Relaxed structures from a DFT study of the reaction Si-O + H2O → Si-OH + H-O of one molecule with one Si-O bond in organosilicate glass (SiCOH) with one methyl group to each Si (modelled as Si22C22O33H66)

They can include metastable forms, forms that only their symmetry keeps from distorting, and reference structures, such as a clean host or a free molecule. Many lattices were held, and may come from another functional. Learned potentials proposed many of the starting structures, and made any amorphous part.

A cell of the film with the gas or its products, at a minimum along the reaction's path (22 C, 68 H, 34 O and 22 Si atoms), relaxed in r2SCAN+rVV10:
146
Lattice="11.0894 -0.0019 -0.0105 -0.0254 12.0279 0.3979 -0.02 0.3939 12.4046" pbc="T T T"
H 1.018 1.702 0.173
O 1.277 7.024 0.346
C 0.804 2.745 0.425
O 5.574 4.913 0.49
H 10.9 2.78 0.872
H 6.283 1.944 1.02
O 3.554 3.294 0.994
O 6.126 7.425 0.962
Si 6.3 9.053 1.105
O 3.672 6.588 1.25
Si 5.229 6.174 1.465
H 3.928 9.523 1.549
Si 2.054 3.405 1.602
H 9.164 4.2 1.742
Si 2.101 6.505 1.659
H 10.759 0.085 1.784
H 8.73 2.489 1.819
H 10.049 7.165 1.86
O 7.717 9.314 1.889
O 1.711 4.961 1.969
C 4.868 9.736 2.071
H 8.505 6.351 2.153
H 0.869 10.845 2.186
H 4.949 10.822 2.188
C 8.615 3.456 2.325
H 7.553 3.718 2.294
C 9.262 7 2.6
H 1.146 0.29 2.752
C 0.375 11.591 2.819
H 1.939 8.626 2.882
H 7.507 12.09 2.922
O 2.074 2.576 2.998
C 1.771 7.571 3.121
Si 8.514 8.597 3.111
H 4.807 9.294 3.073
C 5.514 5.735 3.234
H 9.697 6.468 3.449
H 6.194 0.664 3.526
H 4.951 4.828 3.484
H 6.566 5.558 3.479
H 0.751 7.476 3.499
O 9.684 9.582 3.614
H 5.162 6.539 3.891
H 2.458 7.312 3.935
C 7.049 12.041 3.917
O 10.854 3.148 3.989
Si 9.25 3.341 4.054
H 6.708 11.012 4.065
Si 10.606 10.769 4.212
O 7.425 8.364 4.311
Si 1.299 2.83 4.421
Si 8.264 0.507 4.834
O 8.535 2.103 4.819
H 2.04 5.144 4.8
O 8.841 4.669 4.895
O 9.674 11.799 5.056
O 1.415 1.421 5.239
H 3.966 11.938 5.16
H 3.25 3.972 5.332
C 2.175 4.187 5.314
O 0.579 10.114 5.263
H 4.529 1.476 5.381
H 10.549 7.282 5.543
C 4.068 0.524 5.668
Si 7.332 8.124 5.914
H 0.25 5.789 6.095
H 4.898 7.88 6.14
Si 8.922 5.557 6.246
H 5.389 9.587 6.2
H 1.829 4.267 6.346
C 10.515 6.477 6.287
O 7.641 6.563 6.267
Si 2.391 0.789 6.384
H 1.884 7.856 6.393
C 5.657 8.573 6.518
O 8.484 9.049 6.596
H 10.705 1.97 6.674
O 7.619 12.175 6.688
H 4.725 12.054 6.759
O 10.856 2.908 6.855
Si 0.923 10.068 6.853
H 9.981 3.256 7.094
C 1.974 8.594 7.195
H 10.689 6.92 7.269
H 3.027 8.878 7.278
O 1.712 11.418 7.283
O 8.791 4.553 7.534
H 5.619 8.541 7.613
O 2.468 1.773 7.672
O 10.639 10.04 7.714
H 3.029 5.984 7.764
H 4.421 4.904 7.911
Si 9.159 9.48 7.998
H 1.673 8.113 8.13
O 9.148 1.063 8.269
H 5.962 1.573 8.296
Si 7.857 12.141 8.29
C 3.793 5.617 8.456
C 6.343 0.649 8.745
H 4.423 6.464 8.746
O 8.246 10.612 8.712
O 9.203 8.207 8.979
H 5.532 11.918 9.065
Si 1.942 2.025 9.192
Si 8.869 4.612 9.175
O 0.414 1.53 9.398
H 6.806 5.895 9.407
O 2.032 3.622 9.492
Si 9.908 1.661 9.588
H 6.485 4.168 9.551
O 9.926 5.77 9.596
O 9.446 3.211 9.733
H 6.513 0.834 9.81
C 7.19 4.958 9.827
H 3.224 8.74 9.772
Si 3.026 4.825 9.93
Si 9.902 7.303 10.131
H 4.068 1.339 10.204
C 3.02 1.059 10.338
O 0.357 7.787 10.309
H 2.901 12.017 10.516
O 2.165 5.898 10.799
C 3.005 8.643 10.839
O 4.194 4.208 10.885
H 7.179 5.054 10.917
C 9.424 0.736 11.108
Si 1.681 7.405 11.17
H 2.705 9.628 11.213
H 7.206 9.854 11.23
H 8.353 0.819 11.316
H 5.461 10.16 11.291
H 2.756 1.215 11.389
H 3.923 8.349 11.357
H 9.643 11.7 11.418
H 7.883 7.304 11.526
C 8.957 7.428 11.691
H 6.804 2.721 11.784
H 0.751 3.718 11.9
C 6.397 10.251 11.851
H 9.96 1.136 11.974
H 5.422 1.632 12.038
H 6.588 11.32 11.997
H 9.111 8.39 12.19
C 5.921 2.534 12.404
Si 4.767 3.968 12.385
H 9.279 6.642 12.379

A cell of the film with the gas or its products, at a minimum along the reaction's path (22 C, 68 H, 34 O and 22 Si atoms), relaxed in r2SCAN+rVV10:
146
Lattice="11.0894 -0.0019 -0.0105 -0.0254 12.0279 0.3979 -0.02 0.3939 12.4046" pbc="T T T"
H 0.439 2.123 0.171
Si 4.691 3.461 0.238
C 5.581 1.853 0.294
C 0.51 3.207 0.307
H 10.612 3.558 0.615
O 3.277 3.3 1.024
O 5.584 4.618 0.971
O 6.38 7.149 0.996
Si 6.643 8.778 0.991
O 3.839 6.592 1.128
H 4.286 9.485 1.213
H 5.652 1.494 1.324
Si 2.247 6.688 1.446
Si 1.786 3.646 1.559
Si 5.31 6.088 1.613
C 5.209 9.655 1.779
H 5.391 10.735 1.804
O 1.697 5.236 1.93
O 8.007 9.059 1.86
H 10.07 11.883 2.118
H 8.885 2.279 2.188
H 8.926 4.042 2.17
H 8.478 6.122 2.241
H 10.166 6.64 2.208
H 2.206 8.937 2.425
H 0.664 11.423 2.395
H 7.278 0.514 2.631
H 7.432 3.212 2.599
C 8.521 3.176 2.699
H 0.038 0.8 2.838
C 9.251 6.65 2.804
C 1.918 7.934 2.756
H 5.041 9.32 2.81
O 1.552 2.822 2.942
C 10.859 11.819 2.877
H 0.867 7.975 3.053
Si 8.689 8.362 3.163
C 5.396 5.973 3.446
C 6.757 0.485 3.592
O 9.967 9.245 3.622
H 6.113 1.366 3.666
H 9.446 6.095 3.724
H 2.508 7.702 3.651
H 4.642 5.263 3.805
H 6.371 5.63 3.806
H 5.196 6.94 3.917
H 6.09 11.626 3.993
Si 10.334 10.704 4.242
O 7.556 8.363 4.336
H 3.994 0.994 4.381
Si 1.147 3.091 4.502
Si 9.086 3.207 4.452
O 10.67 3.519 4.539
H 2.123 5.325 4.622
H 3.302 11.394 4.897
Si 7.971 0.375 4.965
O 9.018 11.252 5.019
C 3.691 0.216 5.088
O 8.811 1.766 5.187
H 3.256 4.101 5.234
C 2.205 4.412 5.221
O 1.275 1.673 5.29
O 8.304 4.329 5.316
O 0.425 10.509 5.339
H 10.608 6.308 5.521
Si 7.346 8.138 5.929
H 4.906 8.17 5.969
H 4.554 11.933 6.044
H 5.56 9.819 6.061
Si 2.369 0.861 6.192
H 1.92 4.641 6.251
O 7.43 6.559 6.287
H 1.487 8.023 6.412
C 5.697 8.79 6.406
Si 8.538 5.393 6.53
C 10.273 6.023 6.523
O 8.564 8.886 6.701
H 2.9 9.063 6.667
H 9.716 1.63 6.778
O 7.201 12.061 6.758
H 10.948 5.25 6.904
Si 0.812 10.317 6.909
C 1.893 8.832 7.029
H 10.378 6.892 7.176
O 3.013 1.885 7.282
O 1.59 11.671 7.379
H 5.569 8.768 7.492
O 10.182 1.521 7.63
O 10.569 10.145 7.824
H 0.284 2.673 7.892
O 8.185 4.669 7.944
H 1.961 8.461 8.053
Si 9.135 9.454 8.097
H 4.879 0.498 8.197
O 0.957 3.318 8.205
H 4.501 6.824 8.274
Si 7.163 11.829 8.372
Si 2.441 2.763 8.547
H 4.932 10.768 8.454
H 5.855 5.75 8.613
O 7.824 1.087 8.749
O 3.342 4.104 8.732
O 8.096 10.532 8.71
C 5.418 11.639 8.902
Si 9.361 1.551 9.057
C 5.026 6.292 9.076
O 9.26 8.237 9.154
Si 8.786 4.558 9.458
H 3.544 8.848 9.546
O 9.943 5.695 9.619
O 9.382 3.059 9.653
H 5.435 7.039 9.765
H 2.085 0.723 9.866
Si 3.815 5.157 9.869
C 2.586 1.681 10.039
O 0.573 7.671 10.008
H 5.338 11.55 9.989
Si 10.1 7.234 10.127
H 3.646 1.471 10.22
H 10.44 11.515 10.204
C 10.18 0.436 10.27
O 2.562 6.016 10.462
H 6.703 4.046 10.578
C 3.121 8.847 10.554
H -0.013 0.905 10.694
H 2.631 9.813 10.715
C 7.507 4.764 10.751
H 7.061 5.758 10.801
H 2.176 2.142 10.941
Si 1.94 7.462 10.858
H 6.064 9.541 11.018
O 4.397 4.287 11.109
H 7.804 9.344 11.219
H 3.949 8.765 11.267
H 9.475 12.248 11.5
H 0.705 4.054 11.737
H 7.944 4.548 11.733
C 6.909 9.772 11.675
H 7.033 10.862 11.677
C 9.532 7.352 11.868
H 8.46 7.17 11.978
H 5.014 1.492 12.123
H 6.573 2.322 12.29
H 9.769 8.32 12.319
H 10.059 6.584 12.443
O 1.521 7.47 12.438

A cell of the film after the reaction (22 C, 68 H, 34 O and 22 Si atoms), relaxed in r2SCAN+rVV10:
146
Lattice="11.0894 -0.0019 -0.0105 -0.0254 12.0279 0.3979 -0.02 0.3939 12.4046" pbc="T T T"
H 0.44 2.126 0.184
Si 4.69 3.466 0.236
C 5.578 1.856 0.294
C 0.509 3.21 0.32
H 10.612 3.558 0.632
O 3.278 3.308 1.024
O 5.585 4.623 0.965
O 6.381 7.155 0.999
Si 6.648 8.783 0.992
O 3.84 6.596 1.118
H 4.296 9.509 1.203
H 5.659 1.505 1.326
Si 2.247 6.692 1.438
Si 1.789 3.652 1.567
Si 5.309 6.092 1.609
C 5.215 9.664 1.778
H 5.408 10.742 1.813
O 1.703 5.242 1.938
O 8.011 9.061 1.863
H 10.089 11.872 2.111
H 8.9 2.278 2.188
H 8.932 4.041 2.166
H 8.475 6.122 2.233
H 10.166 6.634 2.219
H 2.226 8.95 2.391
H 0.678 11.397 2.394
H 7.27 0.534 2.635
H 7.441 3.204 2.595
C 8.53 3.175 2.697
C 1.917 7.956 2.73
H 0.062 0.782 2.831
C 9.245 6.645 2.806
H 5.037 9.323 2.805
C 10.875 11.802 2.873
O 1.562 2.827 2.95
H 0.861 8.015 3.006
Si 8.686 8.357 3.167
C 5.387 5.973 3.443
C 6.754 0.499 3.599
H 2.486 7.727 3.638
O 9.965 9.236 3.633
H 6.109 1.377 3.682
H 9.429 6.086 3.726
H 4.633 5.261 3.796
H 6.362 5.63 3.805
H 5.185 6.939 3.915
H 6.09 11.637 3.997
Si 10.337 10.698 4.242
O 7.551 8.358 4.338
H 3.982 0.992 4.375
Si 1.15 3.092 4.51
Si 9.091 3.21 4.451
O 10.674 3.525 4.541
H 2.149 5.315 4.625
H 3.294 11.39 4.895
Si 7.976 0.381 4.964
O 9.019 11.258 5.008
C 3.684 0.213 5.084
O 8.82 1.769 5.187
C 2.21 4.409 5.236
O 1.27 1.672 5.296
H 3.257 4.087 5.273
O 8.303 4.331 5.311
O 0.423 10.506 5.345
H 10.614 6.294 5.524
Si 7.343 8.136 5.932
H 4.902 8.175 5.97
H 4.55 11.932 6.036
H 5.563 9.821 6.069
Si 2.366 0.859 6.194
H 1.909 4.652 6.257
O 7.428 6.557 6.292
H 1.484 8.021 6.412
C 5.695 8.79 6.41
Si 8.535 5.39 6.53
C 10.271 6.02 6.527
O 8.56 8.888 6.701
H 2.898 9.059 6.667
H 9.726 1.624 6.781
O 7.211 12.064 6.758
H 10.944 5.252 6.921
Si 0.811 10.313 6.914
C 1.892 8.828 7.031
H 10.371 6.896 7.171
O 3.014 1.88 7.284
O 1.589 11.668 7.382
H 5.567 8.765 7.497
O 10.19 1.512 7.633
O 10.568 10.138 7.828
H 0.287 2.673 7.892
O 8.182 4.658 7.94
H 1.962 8.454 8.053
Si 9.132 9.452 8.098
H 4.883 0.505 8.195
O 0.961 3.318 8.203
H 4.507 6.83 8.276
H 4.933 10.775 8.446
Si 7.166 11.832 8.371
Si 2.445 2.764 8.546
H 5.862 5.758 8.616
O 3.349 4.104 8.726
O 8.096 10.533 8.711
O 7.829 1.087 8.751
C 5.419 11.643 8.898
Si 9.368 1.547 9.06
C 5.03 6.296 9.078
O 9.251 8.235 9.155
Si 8.784 4.551 9.455
H 3.534 8.855 9.541
O 9.935 5.693 9.614
O 9.391 3.057 9.65
H 5.434 7.041 9.771
H 2.097 0.724 9.87
Si 3.817 5.159 9.864
C 2.589 1.687 10.043
O 0.565 7.669 10.003
H 5.338 11.55 9.984
Si 10.093 7.231 10.126
H 3.649 1.488 10.232
H 10.42 11.501 10.216
C 10.181 0.431 10.275
O 2.559 6.017 10.447
C 3.106 8.853 10.546
H 6.712 4.013 10.58
H 0.001 0.89 10.685
H 2.602 9.814 10.699
C 7.505 4.745 10.75
H 7.041 5.731 10.801
Si 1.934 7.46 10.848
H 2.167 2.147 10.941
H 6.074 9.538 11.017
O 4.394 4.29 11.107
H 7.815 9.351 11.224
H 3.93 8.783 11.264
H 9.482 12.263 11.515
H 0.699 4.058 11.749
H 7.948 4.536 11.731
C 6.916 9.775 11.676
H 7.034 10.866 11.675
C 9.526 7.341 11.867
H 8.452 7.168 11.975
H 5.003 1.492 12.135
H 6.566 2.319 12.279
H 9.77 8.304 12.327
H 10.046 6.565 12.438
O 1.517 7.458 12.428

A cell of the film after the gas was taken out (22 C, 66 H, 33 O and 22 Si atoms), relaxed in r2SCAN+rVV10:
143
Lattice="11.0894 -0.0019 -0.0105 -0.0254 12.0279 0.3979 -0.02 0.3939 12.4046" pbc="T T T"
C 5.829 2.043 0.201
Si 4.727 3.517 0.156
H 1 1.741 0.273
O 1.32 7.082 0.318
C 0.805 2.81 0.399
O 5.561 4.842 0.621
H 10.849 2.918 0.688
O 6.148 7.368 0.979
Si 6.346 8.996 1.098
H 6.212 1.878 1.212
O 3.49 3.32 1.196
O 3.675 6.573 1.277
H 3.964 9.505 1.423
Si 5.225 6.153 1.532
Si 1.945 3.485 1.673
Si 2.096 6.571 1.659
H 8.933 2.509 1.881
H 9.41 4.217 1.865
H 10.05 7.135 1.911
O 7.727 9.258 1.94
O 1.626 5.052 2
C 4.882 9.719 1.983
H 4.972 10.806 2.081
H 10.604 12.052 2.121
H 7.726 3.768 2.169
H 8.516 6.314 2.22
H 0.859 10.913 2.217
C 8.768 3.483 2.358
H 0.967 0.418 2.715
C 9.274 6.965 2.662
C 0.277 11.636 2.8
H 2.001 8.717 2.852
H 7.447 12.033 2.881
H 4.768 9.302 2.991
O 1.782 2.676 3.073
C 1.782 7.673 3.098
Si 8.527 8.562 3.174
C 5.48 5.791 3.321
H 6.094 0.56 3.456
H 9.725 6.435 3.504
H 0.752 7.625 3.459
H 4.859 4.935 3.611
H 6.517 5.557 3.581
O 9.7 9.552 3.662
H 5.18 6.647 3.935
H 2.442 7.394 3.928
C 6.972 11.972 3.867
H 6.666 10.931 4.013
Si 9.109 3.374 4.167
Si 10.556 10.809 4.22
O 7.447 8.342 4.381
O 10.703 3.286 4.454
Si 1.18 2.902 4.574
Si 8.147 0.485 4.801
O 8.341 2.091 4.78
O 8.53 4.686 4.93
H 2.099 5.165 4.895
H 4.375 1.48 5.005
O 9.579 11.823 5.025
H 3.805 11.886 4.958
O 0.573 10.242 5.276
C 4 0.531 5.408
O 1.325 1.486 5.357
C 2.138 4.219 5.445
H 3.191 3.925 5.531
H 10.351 7.366 5.613
H 0.074 5.798 5.712
Si 7.332 8.174 5.994
C 10.415 6.431 6.181
H 4.895 8.044 6.164
H 5.452 9.732 6.233
Si 2.434 0.8 6.337
Si 8.795 5.549 6.282
O 7.569 6.62 6.417
H 1.748 7.866 6.355
H 4.768 12.135 6.43
H 1.767 4.386 6.461
C 5.669 8.709 6.561
O 8.517 9.083 6.641
O 7.488 12.119 6.641
Si 0.937 10.13 6.857
C 1.928 8.602 7.144
H 10.779 6.675 7.184
H 2.996 8.831 7.161
O 1.802 11.432 7.304
O 2.722 1.782 7.607
O 8.756 4.538 7.553
H 5.602 8.682 7.655
O 10.666 10.123 7.74
H 3.255 6.072 7.922
Si 9.19 9.551 8.034
O 9.015 1.2 8.119
H 4.614 4.949 8.065
H 1.658 8.143 8.099
Si 7.782 12.181 8.236
H 5.864 1.565 8.304
C 3.98 5.645 8.624
C 6.264 0.634 8.721
O 8.271 10.696 8.718
O 0.401 1.753 8.823
Si 1.978 2.055 9.033
H 4.616 6.458 8.988
O 9.245 8.296 9.039
H 5.465 11.893 9.021
Si 8.885 4.609 9.177
Si 9.961 1.715 9.338
O 2.149 3.625 9.416
O 9.932 5.802 9.544
H 6.82 5.863 9.59
O 9.498 3.219 9.738
H 6.533 4.123 9.679
H 3.3 8.65 9.705
H 6.443 0.79 9.79
C 7.242 4.915 9.942
Si 3.101 4.8 10.004
Si 9.954 7.319 10.122
C 2.726 0.945 10.303
O 0.424 7.772 10.264
H 3.802 1.129 10.377
H 2.557 11.931 10.394
C 9.803 0.61 10.808
O 2.174 5.854 10.83
C 3.1 8.571 10.778
H 7.304 4.961 11.034
H 10.063 11.611 10.955
O 4.143 4.117 11.052
Si 1.733 7.39 11.146
H 2.851 9.572 11.147
H 8.774 0.587 11.184
H 5.614 10.077 11.237
H 2.289 1.074 11.297
H 4.017 8.246 11.279
H 7.352 9.739 11.255
H 10.444 0.955 11.625
H 8.002 7.257 11.62
C 9.081 7.399 11.729
H 0.908 3.698 11.835
C 6.527 10.161 11.835
H 6.666 2.567 11.936
H 6.733 11.23 11.968
H 9.246 8.353 12.239
H 5.265 1.537 12.3
H 9.455 6.604 12.382

A cell of the film with the gas or its products, at a minimum along the reaction's path (22 C, 68 H, 34 O and 22 Si atoms), relaxed in r2SCAN+rVV10:
146
Lattice="11.9226 0.101 -0.072 0.0994 11.7058 -0.0318 -0.0716 -0.0326 11.9666" pbc="T T T"
H 8.287 3.063 0.034
O 4.526 4.743 0.123
O 0.749 1.327 0.208
H 9.735 2.633 0.221
O 2.172 3.56 0.244
Si 4.627 0.593 0.537
O 6.223 0.274 0.557
O 4.416 2.188 0.629
Si 3.661 3.603 0.9
O 7.057 4.444 0.902
Si 10.06 10.472 0.925
H 4.404 8.015 1.125
H 2.762 8.676 1.147
O 8.458 10.558 1.221
O 10.627 0.207 1.291
H 3.026 6.934 1.346
H 8.018 7.37 1.319
H 0.105 5.551 1.406
Si 11.807 1.289 1.508
C 3.419 7.924 1.599
O 11.079 2.736 1.732
H 11.899 9.072 1.729
H 10.37 8.19 1.815
Si 7.286 11.527 1.778
O 4.051 11.598 1.805
C 10.834 9.168 1.971
H 8.566 1.831 2.055
O 9.295 4.554 2.223
Si 7.764 5.087 2.226
C 7.67 6.923 2.252
H 6.635 7.24 2.412
C 0.064 5.267 2.463
C 7.883 1.273 2.698
C 3.624 3.977 2.701
Si 10.759 4.03 2.669
H 1.067 4.954 2.765
O 6.304 10.692 2.805
H 3.293 5.002 2.896
H 1.431 11.422 2.886
C 0.923 0.727 3.025
H 7.096 1.959 3.027
H 11.719 6.258 2.971
H 10.744 9.413 3.035
H 1.772 1.409 3.136
H 4.643 3.897 3.096
H 8.262 7.333 3.079
Si 4.751 11.066 3.19
H 2.98 3.296 3.266
Si 3.546 8.211 3.419
O 6.999 4.458 3.527
H 8.444 0.949 3.583
O 3.936 9.779 3.703
H 0.33 0.77 3.945
H 1.145 8.404 3.931
O 4.772 7.302 4.016
H 5.008 1.604 4.168
O 10.772 3.527 4.22
H 1.767 6.814 4.418
C 2 7.883 4.377
C 4.591 0.658 4.526
H 3.558 0.845 4.839
H 11.387 7.611 5.036
Si 7.185 4.744 5.125
H 5.159 0.352 5.411
O 6.741 6.272 5.433
H 9.648 7.42 5.371
H 2.105 8.239 5.409
O 8.763 4.679 5.467
Si 5.389 7.162 5.518
H 6.399 9.385 5.535
Si 10.146 3.863 5.689
C 10.627 7.619 5.821
H 5.167 3.538 5.851
H 6.603 2.504 5.956
H 9.256 1.601 6.078
C 6.23 3.521 6.111
C 5.805 8.803 6.248
H 0.14 11.507 6.245
H 10.604 8.62 6.264
O 4.276 6.34 6.381
H 1.897 11.364 6.354
O 11.144 4.868 6.489
H 4.901 9.376 6.482
C 9.846 2.325 6.651
C 0.999 11.671 6.904
H 10.775 1.837 6.953
H 0.977 1.038 7.139
Si 10.955 6.36 7.124
H 6.323 3.757 7.177
H 6.397 8.682 7.161
H 3.682 1.128 7.558
H 9.291 2.566 7.565
H 2.211 4.411 7.723
H 3.818 3.688 7.92
Si 3.906 6.156 7.952
O 0.396 6.541 8.04
O 0.984 9.1 8.019
H 4.77 11.478 8.091
O 9.694 6.337 8.161
C 3.167 4.502 8.252
H 8.389 11.464 8.315
C 4.205 0.716 8.427
O 2.881 7.337 8.379
Si 0.851 10.661 8.439
H 5.009 1.41 8.696
Si 1.333 7.678 8.723
O 5.276 6.365 8.802
O 9.897 8.784 9.1
O 11.343 10.992 9.104
O 7.588 7.529 9.227
H 2.973 4.353 9.32
Si 9.194 7.329 9.347
H 5.235 9.482 9.402
C 8.536 11.322 9.391
H 5.554 3.696 9.484
O 2.061 11.006 9.477
H 11.232 2.852 9.707
H 7.306 3.819 9.749
H 0.355 4.181 9.69
Si 10.015 10.287 9.733
Si 3.052 0.458 9.84
H 7.633 10.856 9.801
H 8.547 0.6 9.895
Si 6.124 7.249 9.87
O 2.27 1.849 10.161
C 6.346 3.612 10.233
C 11.852 3.536 10.298
C 5.311 8.841 10.285
H 6.377 2.58 10.597
C 1.151 7.76 10.554
H 4.299 8.691 10.67
H 0.159 8.093 10.872
H 1.881 8.478 10.942
H 11.184 4.048 10.995
H 10.731 6.391 11.003
C 9.659 6.606 10.977
H 1.36 6.788 11.018
H 5.883 9.386 11.045
O 3.981 11.694 11.128
Si 1.251 2.513 11.245
H 9.126 5.666 11.157
O 6.31 6.335 11.208
O 10.224 10.081 11.334
O 8.923 2.529 11.566
Si 6.011 4.789 11.61
H 9.433 7.293 11.796

A cell of the film with the gas or its products, at a minimum along the reaction's path (22 C, 68 H, 34 O and 22 Si atoms), relaxed in r2SCAN+rVV10:
146
Lattice="11.9226 0.101 -0.072 0.0994 11.7058 -0.0318 -0.0716 -0.0326 11.9666" pbc="T T T"
O 0.734 1.499 0.012
Si 4.55 0.715 0.223
H 6.748 1.046 0.387
Si 3.524 3.68 0.741
O 3.967 2.119 0.781
Si 10.33 10.499 0.781
O 7.071 4.397 0.874
H 4.264 7.716 1.138
H 3.041 8.992 1.057
O 10.747 0.291 1.185
H 0.541 9.2 1.203
H 11.087 8.204 1.258
H 2.558 7.326 1.42
O 8.845 10.373 1.444
O 4.537 11.357 1.404
Si 0.116 1.152 1.468
C 11.436 9.213 1.499
C 3.334 8.081 1.591
H 11.635 5.654 1.656
H 8.999 6.829 1.678
O 7.692 1.099 1.912
H 8.337 1.822 1.989
O 11.522 2.631 2.066
H 1.853 11.136 2.089
H 7.347 7.12 2.245
O 9.178 3.769 2.281
Si 7.84 4.728 2.254
C 8.248 6.518 2.407
C 3.369 4.285 2.469
H 3.054 5.331 2.514
Si 8.09 11.318 2.538
C 1.359 0.352 2.557
H 11.454 9.305 2.59
H 2.209 1.024 2.706
C 11.535 5.377 2.712
O 6.641 10.65 2.82
Si 10.702 3.744 2.889
Si 5.08 11.13 2.922
H 2.646 3.683 3.03
H 4.34 4.214 2.974
H 0.62 5.221 3.211
H 10.995 6.176 3.228
H 8.622 6.754 3.407
Si 3.583 8.444 3.392
H 0.931 0.119 3.538
O 6.898 4.253 3.503
H 5.457 1.759 3.591
O 4.201 9.95 3.581
H 9.863 0.353 4.012
C 4.876 0.93 4.01
O 4.685 7.388 3.99
H 1.299 9.089 4.071
C 9.051 11.464 4.108
H 3.846 1.27 4.151
H 1.585 7.359 4.34
C 2.038 8.355 4.407
O 10.657 3.27 4.451
H 9.334 10.476 4.489
H 8.338 0.246 4.906
H 5.281 0.698 5.002
H 11.242 7.76 5.019
Si 7.051 4.657 5.083
O 6.656 6.216 5.269
H 9.505 7.513 5.351
O 8.625 4.583 5.465
Si 5.373 7.189 5.452
H 2.245 8.551 5.466
H 6.56 9.328 5.461
H 4.995 3.52 5.808
Si 10.015 3.836 5.841
C 10.48 7.725 5.804
H 11.809 11.705 5.887
H 1.651 11.452 6.028
H 6.422 2.51 6.1
C 6.042 3.535 6.128
C 5.923 8.794 6.176
H 10.433 8.714 6.273
O 4.292 6.414 6.394
H 5.065 9.437 6.402
O 11.01 4.967 6.458
C 0.666 0.065 6.622
H 9.134 1.667 6.6
H 0.752 1.143 6.798
C 9.718 2.479 7.044
Si 10.844 6.458 7.092
H 6.495 8.631 7.095
H 6.077 3.88 7.166
H 3.625 1.28 7.342
H 10.644 2.046 7.43
H 2.15 4.534 7.743
O 0.823 9.229 7.808
H 9.152 2.872 7.896
Si 3.826 6.322 7.945
O 0.302 6.663 7.97
H 4.661 11.629 7.964
H 3.746 3.864 8.122
H 8.11 11.362 8.142
O 9.608 6.416 8.163
O 2.782 7.538 8.215
Si 0.661 10.806 8.158
C 4.086 0.876 8.251
C 3.065 4.696 8.321
H 4.877 1.566 8.565
Si 1.234 7.854 8.572
O 11.155 11.136 8.831
O 5.126 6.553 8.89
O 9.768 8.895 8.991
O 7.488 7.594 9.229
O 1.863 11.205 9.176
C 8.361 11.397 9.209
H 5.99 3.942 9.256
Si 9.097 7.442 9.316
H 2.807 4.652 9.384
H 8.403 0.741 9.52
Si 2.847 0.644 9.596
H -0.006 4.398 9.644
H 5.276 9.631 9.622
Si 9.881 10.425 9.552
H 10.984 2.995 9.678
H 7.677 4.054 9.78
H 7.504 11.023 9.777
O 2.065 2.049 9.864
Si 6.056 7.339 9.96
C 6.668 3.767 10.097
C 11.614 3.689 10.244
H 6.66 2.698 10.333
C 1.074 8.013 10.4
C 5.325 8.943 10.473
H 0.078 8.342 10.707
H 1.794 8.759 10.757
H 1.296 7.064 10.903
H 4.307 8.819 10.853
O 3.576 0.151 10.963
Si 1.135 2.706 11.03
H 11 4.119 11.044
C 9.576 6.83 10.986
H 10.657 6.699 11.081
O 10.159 10.307 11.147
H 9.093 5.871 11.2
O 6.289 6.36 11.248
H 5.919 9.425 11.259
Si 6.111 4.763 11.538
O 6.003 0.835 11.663
H 9.239 7.547 11.742
O 2.029 3.753 11.91
O 4.54 4.507 11.864
